Relaxed structures: Ca3TiCBi2

In Ca3TiCBi2, one Bi atom in 8 was replaced by S or Ge. All runs used one cell of 28 atoms, in which the atoms and the lattice relaxed.

Ca3TiCBi2 (P-6m2), relaxed in PBE:
{"group": "P-6m2", "cell": {"a": 3.718, "c": 15.336}, "sites": [["Bi", "2i", "2/3", "1/3", 0.3366], ["C", "1c", "1/3", "2/3", 0], ["Ca", "1b", 0, 0, 0.5], ["Ca", "2h", "1/3", "2/3", 0.1666], ["Ti", "1e", "2/3", "1/3", 0]]}

S substituting for Bi in Ca3TiCBi2 (P-6m2), 1 in 8, relaxed in PBE:
{"group": "P3m1", "cell": {"a": 7.544, "c": 14.673}, "sites": [["Bi", "1c", "2/3", "1/3", 0.3475], ["Bi", "3d", 0.1523, 0.3045, 0.3437], ["Bi", "3d", 0.1742, 0.3484, 0.6664], ["C", "1a", 0, 0, 0.9926], ["C", "3d", 0, 0.5, 0.9929], ["Ca", "1a", 0, 0, 0.1647], ["Ca", "1a", 0, 0, 0.8231], ["Ca", "1b", "1/3", "2/3", 0.4931], ["Ca", "3d", 0.0038, 0.5019, 0.1701], ["Ca", "3d", 0.3533, 0.1767, 0.5244], ["Ca", "3d", 0.5121, 0.0242, 0.8164], ["S", "1c", "2/3", "1/3", 0.6567], ["Ti", "1c", "2/3", "1/3", 0.9936], ["Ti", "3d", 0.1677, 0.3354, 0.9957]]}

Ge substituting for Bi in Ca3TiCBi2 (P-6m2), 1 in 8, relaxed in PBE:
{"group": "P3m1", "cell": {"a": 7.411, "c": 15.21}, "sites": [["Bi", "1c", "2/3", "1/3", 0.3402], ["Bi", "3d", 0.1605, 0.321, 0.3383], ["Bi", "3d", 0.1692, 0.3383, 0.6641], ["C", "1a", 0, 0, 0.997], ["C", "3d", 0.5001, 0.0001, 0.9973], ["Ca", "1a", 0, 0, 0.1647], ["Ca", "1a", 0, 0, 0.8305], ["Ca", "1b", "1/3", "2/3", 0.4967], ["Ca", "3d", 0.0003, 0.5001, 0.1672], ["Ca", "3d", 0.3419, 0.1709, 0.5082], ["Ca", "3d", 0.5034, 0.0068, 0.8283], ["Ge", "1c", "2/3", "1/3", 0.6661], ["Ti", "1c", "2/3", "1/3", 0.0002], ["Ti", "3d", 0.167, 0.3339, 0.9981]]}
